Relaxed structures: Ag(111) on Ta-ended TaN(0001) (tungsten carbide structure)

The metal film is strained to fit the substrate, and the learned potential PET-MAD placed it. DFT then relaxed the substrate's upper half and the film's two nearest planes, with the rest of the film rigid.

The strained film alone (28 Ag atoms), relaxed in r2SCAN+rVV10:
28
Lattice="-1.4649 7.6119 0 -7.3246 2.5373 0 0 0 27.4854" pbc="T T F"
Ag -2.896 3.297 14.626
Ag -5.826 3.479 14.642
Ag -5.968 8.467 14.691
Ag -1.512 0.815 14.826
Ag -4.316 5.906 14.791
Ag -1.466 5.958 14.808
Ag -7.314 5.917 14.862
Ag -0.928 2.082 17.204
Ag -5.952 2.697 17.207
Ag -3.264 3.918 17.211
Ag -5.58 5.635 17.192
Ag -2.823 6.757 17.171
Ag -7.783 7.484 17.189
Ag -5.028 8.593 17.205
Ag -1.951 0.733 19.497
Ag -4.253 2.546 19.497
Ag -1.532 3.633 19.497
Ag -6.555 4.358 19.497
Ag -3.834 5.445 19.497
Ag -6.136 7.258 19.497
Ag -8.438 9.07 19.497
Ag -0.277 0.491 21.85
Ag -2.579 2.304 21.85
Ag -4.881 4.116 21.85
Ag -2.16 5.204 21.85
Ag -7.183 5.929 21.85
Ag -4.462 7.016 21.85
Ag -6.764 8.828 21.85

The substrate's slab alone (21 N and 21 Ta atoms), relaxed in r2SCAN+rVV10:
42
Lattice="-1.4649 7.6119 0 -7.3246 2.5373 0 0 0 27.4854" pbc="T T F"
N -1.464 0.846 5.5
N -5.859 3.384 5.5
N -2.929 3.383 5.5
N -7.324 5.921 5.5
N -4.394 5.921 5.5
N -1.464 5.921 5.5
N -5.859 8.458 5.5
Ta 0 0 6.539
Ta -4.394 2.537 6.539
Ta -1.465 2.537 6.539
Ta -5.859 5.074 6.539
Ta -2.93 5.074 6.539
Ta -7.324 7.612 6.539
Ta -4.395 7.612 6.539
N -1.465 0.846 8.089
N -5.86 3.383 8.089
N -2.93 3.383 8.089
N -7.325 5.92 8.089
N -4.395 5.92 8.089
N -1.465 5.92 8.089
N -5.86 8.458 8.089
Ta -0.001 0 9.496
Ta -4.395 2.537 9.496
Ta -1.465 2.537 9.496
Ta -5.86 5.074 9.496
Ta -2.93 5.074 9.496
Ta -7.325 7.612 9.496
Ta -4.395 7.611 9.496
N -1.465 0.845 10.913
N -5.86 3.383 10.913
N -2.93 3.383 10.913
N -7.325 5.92 10.913
N -4.395 5.92 10.913
N -1.465 5.92 10.913
N -5.86 8.457 10.913
Ta -4.398 2.535 12.368
Ta -1.468 2.535 12.368
Ta -5.863 5.072 12.368
Ta -2.933 5.072 12.368
Ta -7.328 7.61 12.368
Ta -4.398 7.61 12.368
Ta -1.468 7.61 12.368

The strained film alone (28 Ag atoms), relaxed in r2SCAN+rVV10:
28
Lattice="-1.4649 7.6119 0 -7.3246 2.5373 0 0 0 27.4854" pbc="T T F"
Ag -0.691 0.549 14.772
Ag -2.993 2.362 14.772
Ag -5.295 4.174 14.772
Ag -2.575 5.262 14.772
Ag -7.597 5.986 14.772
Ag -4.877 7.074 14.772
Ag -7.179 8.886 14.772
Ag -1.311 2.124 17.078
Ag -6.334 2.849 17.078
Ag -3.613 3.937 17.078
Ag -5.915 5.749 17.078
Ag -3.195 6.837 17.078
Ag -8.217 7.562 17.078
Ag -5.497 8.649 17.078
Ag -2.339 0.812 19.372
Ag -4.641 2.624 19.372
Ag -1.921 3.712 19.372
Ag -6.943 4.437 19.372
Ag -4.223 5.524 19.372
Ag -1.502 6.612 19.372
Ag -6.525 7.337 19.372
Ag -0.665 0.57 21.724
Ag -2.967 2.383 21.724
Ag -5.269 4.195 21.724
Ag -2.548 5.283 21.724
Ag -7.571 6.008 21.724
Ag -4.85 7.095 21.724
Ag -7.152 8.907 21.724
